Relaxed structures from a DFT study of these cases:
- TiCl4 adsorbed on a full inhibitor layer of butanethiol (bound by BuSH → C4H9S* + ½ H2; 5.6 per nm²) on bare TiN(100)
- the reaction TiCl4 → TiCl3* + Cl* at a full inhibitor layer of butanethiol (bound by BuSH → C4H9S* + ½ H2; 5.6 per nm²) on bare TiN(100)
- the reaction [C4H9S]* + TiCl4 → Cl* + [C4H9S]TiCl3* at a full inhibitor layer of butanethiol (bound by BuSH → C4H9S* + ½ H2; 5.6 per nm²) on bare TiN(100)
- TiCl4 adsorbed on a full inhibitor layer of butanethiol (bound by BuSH → C4H9S* + ½ H2; 5.6 per nm²), less one molecule per cell, on bare TiN(100)
- the reaction [C4H9S]* + TiCl4 → Cl* + [C4H9S]TiCl3 at a full inhibitor layer of butanethiol (bound by BuSH → C4H9S* + ½ H2; 5.6 per nm²), less one molecule per cell, on bare TiN(100)

They can include metastable forms and reference structures, such as a clean host or a free molecule. Learned potentials proposed many of the starting structures, and made any amorphous part.

A slab (C36Cl4H81N80S9Ti81), relaxed in r2SCAN+rVV10 with the first 80 atoms held:
291
Lattice="13.3585 0 0 0 13.3585 0 0 0 30" pbc="T T F"
N 0 0 6
N 6.679 0 6
Ti 4.676 0.668 6
Ti 11.355 0.668 6
N 2.672 1.336 6
N 9.351 1.336 6
Ti 0.668 2.004 6
Ti 7.347 2.004 6
N 5.343 2.672 6
N 12.023 2.672 6
Ti 3.34 3.34 6
Ti 10.019 3.34 6
N 1.336 4.008 6
N 8.015 4.008 6
Ti 6.011 4.676 6
Ti 12.691 4.676 6
N 4.008 5.343 6
N 10.687 5.343 6
Ti 2.004 6.011 6
Ti 8.683 6.011 6
N 0 6.679 6
N 6.679 6.679 6
Ti 4.676 7.347 6
Ti 11.355 7.347 6
N 2.672 8.015 6
N 9.351 8.015 6
Ti 0.668 8.683 6
Ti 7.347 8.683 6
N 5.343 9.351 6
N 12.023 9.351 6
Ti 3.34 10.019 6
Ti 10.019 10.019 6
N 1.336 10.687 6
N 8.015 10.687 6
Ti 6.011 11.355 6
Ti 12.691 11.355 6
N 4.008 12.023 6
N 10.687 12.023 6
Ti 2.004 12.691 6
Ti 8.683 12.691 6
Ti 0 0 8.112
Ti 6.679 0 8.112
N 4.676 0.668 8.112
N 11.355 0.668 8.112
Ti 2.672 1.336 8.112
Ti 9.351 1.336 8.112
N 0.668 2.004 8.112
N 7.347 2.004 8.112
Ti 5.343 2.672 8.112
Ti 12.023 2.672 8.112
N 3.34 3.34 8.112
N 10.019 3.34 8.112
Ti 1.336 4.008 8.112
Ti 8.015 4.008 8.112
N 6.011 4.676 8.112
N 12.691 4.676 8.112
Ti 4.008 5.343 8.112
Ti 10.687 5.343 8.112
N 2.004 6.011 8.112
N 8.683 6.011 8.112
Ti 0 6.679 8.112
Ti 6.679 6.679 8.112
N 4.676 7.347 8.112
N 11.355 7.347 8.112
Ti 2.672 8.015 8.112
Ti 9.351 8.015 8.112
N 0.668 8.683 8.112
N 7.347 8.683 8.112
Ti 5.343 9.351 8.112
Ti 12.023 9.351 8.112
N 3.34 10.019 8.112
N 10.019 10.019 8.112
Ti 1.336 10.687 8.112
Ti 8.015 10.687 8.112
N 6.011 11.355 8.112
N 12.691 11.355 8.112
Ti 4.008 12.023 8.112
Ti 10.687 12.023 8.112
N 2.004 12.691 8.112
N 8.683 12.691 8.112
Ti 4.694 0.654 10.213
Ti 11.375 0.673 10.218
N 2.678 1.337 10.234
Ti 0.652 1.997 10.208
Ti 7.364 2.023 10.241
Ti 10.023 3.32 10.246
Ti 5.995 4.661 10.244
Ti 12.701 4.686 10.223
N 10.681 5.346 10.24
Ti 1.981 6.004 10.24
Ti 8.664 6.025 10.21
Ti 4.682 7.335 10.24
Ti 11.337 7.372 10.221
Ti 0.679 8.689 10.224
Ti 7.328 8.678 10.236
Ti 3.331 10 10.232
Ti 10.024 10.034 10.22
Ti 12.676 11.344 10.23
Ti 6.027 11.358 10.222
Ti 2.02 12.666 10.203
Ti 8.674 12.699 10.245
N 6.685 0.013 10.268
N 9.362 1.331 10.278
N 5.342 2.666 10.274
N 12.026 2.681 10.261
Ti 3.339 3.362 10.255
N 1.329 4.001 10.275
N 8.016 4.016 10.276
N 3.993 5.346 10.282
N 6.672 6.668 10.274
N 13.343 6.692 10.266
N 2.673 7.998 10.274
N 9.337 8.032 10.262
N 5.335 9.353 10.269
N 12.025 9.35 10.264
N 1.331 10.686 10.264
N 8.02 10.683 10.268
N 4.019 12.004 10.257
N 10.683 12.037 10.268
N 0.012 13.341 10.261
N 4.621 0.619 12.248
N 11.447 0.695 12.246
Ti 2.692 1.334 12.213
N 0.713 1.935 12.238
Ti 10.678 5.347 12.222
N 8.727 6.056 12.237
N 2.08 12.699 12.222
N 7.422 2.04 12.295
N 5.938 4.64 12.31
N 12.65 4.744 12.289
N 1.905 5.98 12.296
N 11.275 7.341 12.278
N 4.727 7.372 12.275
N 0.719 8.711 12.262
N 7.275 8.651 12.294
N 3.272 9.979 12.293
N 10.077 10.059 12.252
N 12.63 11.329 12.297
N 6.073 11.386 12.253
N 8.617 12.666 12.296
Ti 6.669 0.039 12.37
Ti 9.39 1.337 12.387
Ti 5.345 2.665 12.387
Ti 12.063 2.666 12.376
N 3.325 3.327 12.442
N 10.037 3.346 12.421
Ti 1.275 3.999 12.369
Ti 8.026 4.024 12.393
Ti 3.973 5.333 12.402
Ti 6.693 6.646 12.38
Ti 13.325 6.722 12.369
Ti 2.685 7.983 12.373
Ti 9.329 8.058 12.367
Ti 12.032 9.339 12.376
Ti 5.337 9.366 12.379
Ti 1.333 10.708 12.372
Ti 8.025 10.683 12.374
Ti 4.032 11.981 12.358
Ti 10.684 12.054 12.377
Ti 0.035 13.319 12.368
S 10.277 0.117 14.488
S 6.069 1.466 14.522
S 13.327 2.991 14.525
S 7.678 5.413 14.535
S 3.58 6.693 14.53
S 12.911 8.161 14.537
S 8.921 9.49 14.503
S 4.928 10.785 14.506
S 0.972 12.172 14.488
H 3.933 0.372 14.76
H 12.043 4.972 14.941
H 1.369 5.926 15.121
H 8.061 12.72 15.096
H 5.536 4.564 15.231
H 10.7 7.433 15.217
H 6.744 8.681 15.174
H 2.754 9.951 15.156
H 12.148 11.429 15.197
H 10.419 3.171 15.261
C 4.613 0.894 15.447
H 3.504 2.74 15.437
C 12.326 4.106 15.553
C 8.996 12.902 15.636
C 6.489 4.741 15.74
C 2.318 6.021 15.661
C 11.655 7.59 15.73
C 7.7 8.842 15.686
C 3.706 10.113 15.674
C 13.104 11.606 15.703
H 2.636 5.018 15.958
H 8.064 7.863 16.007
H 4.075 9.132 15.985
H 9.329 11.942 16.038
C 11.092 3.393 16.096
H 6.871 3.769 16.063
H 11.993 6.626 16.11
H 0.097 10.643 16.081
H 4.963 0.139 16.154
C 3.882 2.015 16.171
H 8.416 1.498 16.304
H 12.605 0.214 16.407
H 2.067 0.881 16.358
H 12.966 4.469 16.361
H 11.398 2.421 16.501
H 1.833 7.916 16.534
H 11.073 9.502 16.531
H 7.103 10.728 16.526
H 3.049 11.964 16.539
H 5.921 6.638 16.571
C 8.799 0.569 16.741
H 4.582 2.557 16.815
H 10.124 5.187 16.811
C 12.95 12.621 16.826
H 1.466 3.224 16.925
C 6.3 5.674 16.926
C 2.166 6.93 16.874
C 11.499 8.56 16.892
C 7.533 9.782 16.872
C 3.524 11.036 16.871
C 2.724 1.473 17.004
H 9.769 0.807 17.19
C 10.344 4.177 17.174
H 9.371 3.698 17.329
H 3.149 7.072 17.337
H 12.491 8.794 17.296
H 8.521 10.017 17.285
H 4.508 11.309 17.27
H 0.571 12.813 17.275
H 7.274 5.866 17.395
H 6.892 13.162 17.382
H 4.364 4.931 17.493
H 0.201 6.291 17.457
H 11.012 11.934 17.461
H 9.636 7.75 17.612
H 5.67 8.959 17.562
H 1.716 10.111 17.579
C 1.917 2.571 17.676
C 7.853 0.083 17.83
H 3.122 0.788 17.763
C 1.191 6.39 17.914
C 11.991 12.144 17.909
C 5.341 5.096 17.962
C 10.633 7.981 18.007
C 6.662 9.185 17.971
C 2.695 10.399 17.98
H 1.494 5.381 18.216
H 1.107 2.161 18.286
H 2.548 3.186 18.324
H 5.696 4.108 18.275
H 11.06 7.026 18.33
H 7.084 8.225 18.285
H 3.175 9.466 18.299
H 12.348 11.191 18.315
H 8.259 12.526 18.277
H 12.058 4.726 18.416
H 7.172 2.031 18.487
C 11.087 4.232 18.504
H 11.49 0.759 18.652
C 7.641 1.136 18.907
H 11.271 3.224 18.886
H 4.827 6.981 18.911
H 0.777 8.292 18.877
H 10.103 9.883 18.917
H 6.102 11.068 18.9
H 1.988 12.236 18.894
C 11.843 13.156 19.035
C 1.09 7.28 19.146
C 5.18 5.984 19.188
C 10.517 8.913 19.205
C 6.525 10.101 19.18
C 2.511 11.319 19.178
H 8.594 1.438 19.349
H 10.512 4.772 19.26
H 12.802 13.335 19.527
H 7.499 10.29 19.638
H 3.475 11.612 19.602
H 7 0.771 19.71
H 6.132 6.108 19.711
H 2.055 7.357 19.653
H 11.497 9.096 19.652
H 11.135 12.818 19.795
H 4.463 5.559 19.893
H 0.369 6.884 19.863
H 5.879 9.66 19.942
H 9.872 8.49 19.979
H 1.931 10.839 19.969
Cl 4.555 2.321 20.353
Cl 1.712 4.361 21.11
Cl 1.498 0.788 21.356
Ti 2.793 2.529 21.642
Cl 3.434 2.639 23.725

A slab (C36Cl4H81N80S9Ti81), relaxed in r2SCAN+rVV10 with the first 80 atoms held:
291
Lattice="13.3585 0 0 0 13.3585 0 0 0 30" pbc="T T F"
N 0 0 6
N 6.679 0 6
Ti 4.676 0.668 6
Ti 11.355 0.668 6
N 2.672 1.336 6
N 9.351 1.336 6
Ti 0.668 2.004 6
Ti 7.347 2.004 6
N 5.343 2.672 6
N 12.023 2.672 6
Ti 3.34 3.34 6
Ti 10.019 3.34 6
N 1.336 4.008 6
N 8.015 4.008 6
Ti 6.011 4.676 6
Ti 12.691 4.676 6
N 4.008 5.343 6
N 10.687 5.343 6
Ti 2.004 6.011 6
Ti 8.683 6.011 6
N 0 6.679 6
N 6.679 6.679 6
Ti 4.676 7.347 6
Ti 11.355 7.347 6
N 2.672 8.015 6
N 9.351 8.015 6
Ti 0.668 8.683 6
Ti 7.347 8.683 6
N 5.343 9.351 6
N 12.023 9.351 6
Ti 3.34 10.019 6
Ti 10.019 10.019 6
N 1.336 10.687 6
N 8.015 10.687 6
Ti 6.011 11.355 6
Ti 12.691 11.355 6
N 4.008 12.023 6
N 10.687 12.023 6
Ti 2.004 12.691 6
Ti 8.683 12.691 6
Ti 0 0 8.112
Ti 6.679 0 8.112
N 4.676 0.668 8.112
N 11.355 0.668 8.112
Ti 2.672 1.336 8.112
Ti 9.351 1.336 8.112
N 0.668 2.004 8.112
N 7.347 2.004 8.112
Ti 5.343 2.672 8.112
Ti 12.023 2.672 8.112
N 3.34 3.34 8.112
N 10.019 3.34 8.112
Ti 1.336 4.008 8.112
Ti 8.015 4.008 8.112
N 6.011 4.676 8.112
N 12.691 4.676 8.112
Ti 4.008 5.343 8.112
Ti 10.687 5.343 8.112
N 2.004 6.011 8.112
N 8.683 6.011 8.112
Ti 0 6.679 8.112
Ti 6.679 6.679 8.112
N 4.676 7.347 8.112
N 11.355 7.347 8.112
Ti 2.672 8.015 8.112
Ti 9.351 8.015 8.112
N 0.668 8.683 8.112
N 7.347 8.683 8.112
Ti 5.343 9.351 8.112
Ti 12.023 9.351 8.112
N 3.34 10.019 8.112
N 10.019 10.019 8.112
Ti 1.336 10.687 8.112
Ti 8.015 10.687 8.112
N 6.011 11.355 8.112
N 12.691 11.355 8.112
Ti 4.008 12.023 8.112
Ti 10.687 12.023 8.112
N 2.004 12.691 8.112
N 8.683 12.691 8.112
Ti 4.695 0.655 10.211
Ti 11.374 0.671 10.219
N 2.678 1.336 10.233
Ti 0.652 1.998 10.206
Ti 7.363 2.021 10.239
Ti 10.022 3.321 10.244
Ti 5.997 4.662 10.243
Ti 12.701 4.685 10.221
N 10.681 5.347 10.24
Ti 1.981 6.005 10.24
Ti 8.664 6.025 10.209
Ti 4.681 7.335 10.238
Ti 11.338 7.372 10.219
Ti 0.677 8.689 10.223
Ti 7.329 8.677 10.235
Ti 3.331 10 10.23
Ti 10.025 10.034 10.221
Ti 12.677 11.345 10.23
Ti 6.028 11.358 10.221
Ti 2.018 12.667 10.2
Ti 8.675 12.7 10.244
N 6.686 0.011 10.267
N 9.361 1.332 10.279
N 5.341 2.666 10.272
N 12.025 2.68 10.262
Ti 3.338 3.361 10.252
N 1.329 4.002 10.274
N 8.016 4.015 10.276
N 3.993 5.345 10.282
N 6.671 6.669 10.272
N 13.344 6.692 10.266
N 2.672 7.999 10.273
N 9.338 8.031 10.261
N 5.335 9.352 10.268
N 12.024 9.352 10.264
N 1.331 10.685 10.263
N 8.02 10.684 10.268
N 4.019 12.005 10.256
N 10.684 12.036 10.268
N 0.011 13.342 10.26
N 4.621 0.619 12.245
Ti 2.691 1.333 12.213
N 0.713 1.933 12.237
Ti 10.678 5.347 12.222
N 8.726 6.055 12.241
N 2.079 12.699 12.22
N 11.445 0.696 12.25
N 7.42 2.039 12.294
N 5.939 4.64 12.306
N 12.65 4.744 12.286
N 1.907 5.98 12.296
N 11.277 7.341 12.279
N 4.725 7.371 12.274
N 0.719 8.71 12.261
N 7.275 8.652 12.291
N 3.273 9.98 12.291
N 10.076 10.059 12.256
N 12.631 11.33 12.298
N 6.073 11.385 12.253
N 8.62 12.667 12.295
Ti 6.667 0.038 12.371
Ti 9.388 1.335 12.392
Ti 5.345 2.664 12.383
Ti 12.061 2.667 12.373
N 3.323 3.328 12.441
N 10.037 3.347 12.424
Ti 1.276 3.997 12.372
Ti 8.022 4.024 12.393
Ti 3.97 5.337 12.402
Ti 6.691 6.645 12.38
Ti 13.323 6.724 12.369
Ti 2.683 7.982 12.376
Ti 9.329 8.056 12.369
Ti 12.031 9.341 12.378
Ti 5.335 9.367 12.379
Ti 1.332 10.708 12.373
Ti 8.026 10.678 12.374
Ti 4.032 11.98 12.357
Ti 10.685 12.058 12.381
Ti 0.037 13.319 12.368
S 10.268 0.114 14.504
S 6.061 1.467 14.517
S 13.341 3.005 14.523
S 7.659 5.403 14.537
S 3.577 6.707 14.533
S 12.917 8.186 14.542
S 8.917 9.461 14.505
S 4.93 10.789 14.507
S 0.978 12.183 14.488
H 3.922 0.378 14.761
H 12.014 4.967 14.88
H 8.076 12.613 15.03
H 1.362 5.967 15.132
H 5.493 4.588 15.204
H 10.711 7.471 15.246
H 6.742 8.627 15.152
H 2.752 9.97 15.163
H 12.155 11.454 15.209
C 4.603 0.906 15.442
H 3.477 2.745 15.418
C 12.39 4.171 15.536
H 10.535 3.071 15.572
C 8.981 12.833 15.608
C 6.446 4.737 15.722
C 2.313 6.045 15.669
C 7.693 8.792 15.673
C 3.707 10.125 15.679
C 13.111 11.636 15.712
C 11.671 7.628 15.751
H 6.803 3.752 16.033
H 2.62 5.036 15.96
H 8.063 7.814 15.988
H 4.069 9.143 15.991
H 9.343 11.882 16.005
H 12.009 6.665 16.133
H 0.102 10.678 16.105
H 4.95 0.159 16.16
C 3.873 2.033 16.157
H 13.083 4.635 16.244
H 8.274 1.379 16.281
C 11.249 3.497 16.287
H 12.623 0.258 16.382
H 2.063 0.904 16.387
H 11.116 9.554 16.531
H 7.064 10.66 16.518
H 3.066 11.983 16.542
H 10.108 5.287 16.638
H 5.877 6.621 16.577
H 1.852 7.94 16.553
C 8.671 0.459 16.722
H 4.579 2.59 16.781
C 12.96 12.669 16.818
H 11.651 2.653 16.86
C 6.27 5.658 16.919
C 2.177 6.95 16.888
C 11.523 8.609 16.905
C 7.506 9.721 16.864
C 3.534 11.052 16.874
C 2.736 1.493 17.019
H 1.469 3.241 16.981
H 6.81 12.838 17.144
H 9.593 0.728 17.248
C 10.542 4.47 17.225
H 3.166 7.08 17.344
H 12.517 8.83 17.314
H 8.488 9.97 17.283
H 4.521 11.317 17.272
H 0.581 12.86 17.269
H 8.677 3.384 17.415
H 7.251 5.854 17.37
H 4.352 4.896 17.524
H 0.206 6.344 17.499
H 5.649 8.873 17.54
H 11.016 12.003 17.456
H 9.642 7.836 17.616
H 1.717 10.149 17.586
C 1.948 2.59 17.717
C 7.661 13.24 17.706
H 3.154 0.805 17.764
H 11.287 4.921 17.892
C 1.206 6.421 17.939
C 11.992 12.22 17.905
C 5.338 5.067 17.972
C 10.635 8.064 18.021
C 6.637 9.106 17.955
C 2.701 10.424 17.985
C 9.451 3.811 18.056
H 6.652 1.726 18.22
H 1.495 5.405 18.23
H 8.112 12.385 18.222
H 2.6 3.206 18.342
H 5.712 4.081 18.272
H 7.069 8.147 18.26
H 3.171 9.485 18.302
H 12.346 11.277 18.336
H 1.162 2.176 18.355
H 11.045 7.112 18.373
H 11.48 0.851 18.597
C 7.164 0.898 18.721
H 9.857 3.001 18.667
H 8.973 4.528 18.727
H 4.826 6.942 18.942
H 0.848 8.327 18.916
H 10.119 9.994 18.879
H 6.049 10.969 18.908
H 2.021 12.27 18.902
C 11.839 13.261 19.005
C 5.196 5.948 19.206
C 1.142 7.307 19.176
C 10.512 9.025 19.196
C 6.486 10.004 19.175
C 2.53 11.346 19.184
H 7.99 1.322 19.297
H 6.461 0.449 19.424
H 12.797 0.097 19.492
H 7.457 10.201 19.636
H 3.499 11.622 19.609
H 6.159 6.079 19.706
H 2.116 7.36 19.67
H 11.487 9.202 19.656
H 11.133 12.938 19.774
H 4.501 5.511 19.926
H 0.423 6.924 19.902
H 5.845 9.544 19.93
H 9.847 8.628 19.966
H 1.943 10.873 19.975
Cl 4.59 2.445 20.555
Cl 1.649 4.38 21.156
Cl 1.53 0.796 21.372
Ti 2.751 2.577 21.743
Cl 3.26 2.689 23.864

A slab (C36Cl4H81N80S9Ti81), relaxed in r2SCAN+rVV10 with the first 80 atoms held:
291
Lattice="13.3585 0 0 0 13.3585 0 0 0 30" pbc="T T F"
N 0 0 6
N 6.679 0 6
Ti 4.676 0.668 6
Ti 11.355 0.668 6
N 2.672 1.336 6
N 9.351 1.336 6
Ti 0.668 2.004 6
Ti 7.347 2.004 6
N 5.343 2.672 6
N 12.023 2.672 6
Ti 3.34 3.34 6
Ti 10.019 3.34 6
N 1.336 4.008 6
N 8.015 4.008 6
Ti 6.011 4.676 6
Ti 12.691 4.676 6
N 4.008 5.343 6
N 10.687 5.343 6
Ti 2.004 6.011 6
Ti 8.683 6.011 6
N 0 6.679 6
N 6.679 6.679 6
Ti 4.676 7.347 6
Ti 11.355 7.347 6
N 2.672 8.015 6
N 9.351 8.015 6
Ti 0.668 8.683 6
Ti 7.347 8.683 6
N 5.343 9.351 6
N 12.023 9.351 6
Ti 3.34 10.019 6
Ti 10.019 10.019 6
N 1.336 10.687 6
N 8.015 10.687 6
Ti 6.011 11.355 6
Ti 12.691 11.355 6
N 4.008 12.023 6
N 10.687 12.023 6
Ti 2.004 12.691 6
Ti 8.683 12.691 6
Ti 0 0 8.112
Ti 6.679 0 8.112
N 4.676 0.668 8.112
N 11.355 0.668 8.112
Ti 2.672 1.336 8.112
Ti 9.351 1.336 8.112
N 0.668 2.004 8.112
N 7.347 2.004 8.112
Ti 5.343 2.672 8.112
Ti 12.023 2.672 8.112
N 3.34 3.34 8.112
N 10.019 3.34 8.112
Ti 1.336 4.008 8.112
Ti 8.015 4.008 8.112
N 6.011 4.676 8.112
N 12.691 4.676 8.112
Ti 4.008 5.343 8.112
Ti 10.687 5.343 8.112
N 2.004 6.011 8.112
N 8.683 6.011 8.112
Ti 0 6.679 8.112
Ti 6.679 6.679 8.112
N 4.676 7.347 8.112
N 11.355 7.347 8.112
Ti 2.672 8.015 8.112
Ti 9.351 8.015 8.112
N 0.668 8.683 8.112
N 7.347 8.683 8.112
Ti 5.343 9.351 8.112
Ti 12.023 9.351 8.112
N 3.34 10.019 8.112
N 10.019 10.019 8.112
Ti 1.336 10.687 8.112
Ti 8.015 10.687 8.112
N 6.011 11.355 8.112
N 12.691 11.355 8.112
Ti 4.008 12.023 8.112
Ti 10.687 12.023 8.112
N 2.004 12.691 8.112
N 8.683 12.691 8.112
N 6.678 0.003 10.248
Ti 4.665 0.665 10.227
Ti 11.377 0.659 10.231
Ti 7.351 2.022 10.21
Ti 10.016 3.335 10.22
Ti 3.336 3.35 10.24
N 8.011 4.01 10.246
Ti 6.006 4.654 10.234
Ti 12.705 4.666 10.225
N 10.683 5.344 10.243
Ti 2.005 5.997 10.226
Ti 8.66 6.007 10.221
Ti 4.697 7.352 10.222
Ti 11.348 7.355 10.223
N 9.344 8.013 10.244
Ti 0.668 8.698 10.213
Ti 7.36 8.718 10.233
N 5.348 9.355 10.246
Ti 3.335 10.031 10.216
Ti 9.991 10.024 10.237
N 8.021 10.677 10.204
Ti 6.064 11.336 10.229
Ti 8.668 12.639 10.221
Ti 1.969 12.692 10.229
N 13.353 0 10.267
N 2.662 1.338 10.265
N 9.352 1.319 10.254
N 5.34 2.659 10.271
N 12.022 2.667 10.256
N 1.337 4.001 10.258
N 4.013 5.344 10.273
N 6.679 6.681 10.267
N 13.356 6.682 10.259
N 2.682 8.014 10.257
N 12.016 9.346 10.285
N 1.335 10.69 10.257
Ti 12.696 11.339 10.265
N 4.011 12.02 10.259
N 10.69 12.016 10.265
Ti 0.663 2.009 10.422
N 4.65 0.623 12.25
Ti 9.345 1.346 12.247
N 7.39 2.034 12.243
Ti 10.671 5.339 12.238
N 0.707 8.697 12.228
N 8.63 12.65 12.238
N 11.32 0.66 12.307
Ti 5.38 2.629 12.334
N 9.983 3.329 12.276
N 6.015 4.641 12.304
N 12.673 4.712 12.323
N 2.006 6.047 12.289
N 8.686 6.027 12.309
Ti 6.65 6.639 12.298
N 11.29 7.316 12.26
N 4.701 7.394 12.257
Ti 2.691 8.022 12.268
N 7.337 8.683 12.29
N 3.371 10.023 12.271
N 10.002 10.031 12.288
N 6.089 11.379 12.282
Ti 3.98 12.016 12.26
N 2.007 12.677 12.301
Ti 2.692 1.339 12.381
Ti 11.974 2.665 12.39
N 3.372 3.353 12.351
Ti 1.341 4.063 12.37
Ti 13.35 6.685 12.389
Ti 9.326 8.019 12.359
Ti 12.074 9.294 12.367
Ti 5.406 9.393 12.396
N 12.682 11.301 12.389
Ti 10.635 11.99 12.377
Ti 6.683 13.325 12.376
Ti 13.331 13.312 12.384
N 0.654 2.011 12.537
Ti 8.019 4.015 12.501
Ti 4.028 5.337 12.46
Ti 1.36 10.67 12.519
Ti 8.095 10.634 13.032
S 6.532 1.095 14.544
S 13.081 7.786 14.54
S 4.463 6.263 14.647
S 9.27 8.927 14.64
S 5.762 10.288 14.646
S 9.45 12.249 14.586
Ti 0.635 2.086 14.65
Cl 2.889 1.244 14.773
S 11.808 3.078 14.809
Cl 1.414 4.327 14.77
S 8.244 4.656 14.79
S 2.05 10.429 14.776
Cl 13.113 13.246 14.793
H 11.013 6.728 15.223
H 7.352 7.733 15.499
H 4.796 13.032 15.458
C 12.012 6.833 15.663
H 4.194 8.896 15.731
H 13.171 10.725 15.666
H 9.832 2.155 15.819
H 6.382 3.547 15.811
H 3.774 4.265 15.846
H 12.442 5.832 15.759
C 5.685 0.161 15.86
C 8.34 7.987 15.891
H 8.874 7.041 16.008
C 10.868 2.257 16.149
C 7.393 3.781 16.147
C 4.123 5.259 16.131
C 5.136 9.328 16.074
C 0.786 10.482 16.096
C 10.075 11.82 16.239
H 6.373 12.725 16.156
H 11.3 1.267 16.295
H 7.889 2.826 16.331
H 5.801 8.502 16.315
H 10.304 10.754 16.291
H 2.235 6.247 16.447
H 11.004 12.379 16.377
H 0.727 9.456 16.465
H 4.794 1.939 16.683
H 5.072 5.149 16.651
H 11.491 8.523 16.886
H 1.245 12.453 16.857
C 5.339 1.057 17.039
Cl 0.764 2.004 17.024
C 3.116 5.963 17.033
C 11.956 7.537 17.013
H 4.276 11.076 16.953
H 8.101 11.675 17.049
H 6.945 5.619 17.14
H 7.697 9.668 17.059
H 8.765 13.289 17.094
C 8.271 8.749 17.206
C 1.146 11.429 17.227
H 12.04 3.595 17.318
C 4.891 10.23 17.271
C 9.02 12.234 17.255
C 11.051 3.141 17.386
H 10.324 3.959 17.35
C 7.364 4.643 17.397
H 3.554 6.899 17.395
H 12.98 7.725 17.355
H 6.265 1.424 17.492
H 9.282 9.06 17.491
H 5.836 10.654 17.631
H 2.119 11.15 17.639
H 3.597 13.3 17.613
H 8.387 4.839 17.737
H 10.202 6.528 17.745
H 2.34 4.124 17.825
H 12.469 11.608 17.892
H 6.679 7.567 18.04
H 3.21 9.143 18.048
C 4.498 0.344 18.091
C 11.221 6.743 18.084
H 5.553 3.769 18.172
C 2.69 5.089 18.207
H 11.708 5.771 18.211
C 7.667 7.93 18.341
C 0.09 11.383 18.33
H 0.697 5.898 18.406
C 4.187 9.491 18.407
H 8.929 1.698 18.472
C 6.556 4.015 18.53
H 8.276 7.038 18.503
H 5.058 12.847 18.481
H 11.494 1.437 18.614
C 10.972 2.394 18.717
H 4.751 8.588 18.667
H 0.016 10.36 18.724
C 9.424 12.021 18.708
H 7.007 3.062 18.814
H 3.556 4.88 18.846
H 9.783 10.994 18.843
H 3.498 2.101 18.867
C 1.583 5.737 19.026
H 10.269 12.673 18.956
H 0.449 0.023 19.077
C 4.093 1.261 19.237
C 9.554 2.192 19.221
H 10.744 8.471 19.307
H 1.895 6.71 19.418
C 11.191 7.479 19.416
H 3.427 11.251 19.424
H 7.43 11.604 19.437
H 11.539 2.961 19.463
H 9.092 3.154 19.451
H 5.931 5.846 19.515
H 6.862 9.545 19.539
C 0.377 12.362 19.461
H 7.875 13.302 19.529
C 7.542 8.7 19.646
C 4.004 10.353 19.65
C 8.256 12.286 19.65
H 4.97 1.666 19.75
C 6.451 4.914 19.754
H 12.205 7.618 19.802
H 1.288 5.111 19.87
H 3.487 0.73 19.974
H 8.509 9.091 19.972
H 4.967 10.68 20.05
H 1.323 12.126 19.954
H 9.528 1.585 20.128
H 7.439 5.179 20.14
H 10.618 6.934 20.169
H 12.952 12.335 20.221
H 7.154 8.063 20.443
H 3.483 9.808 20.44
H 5.899 4.422 20.557
H 8.536 12.154 20.697
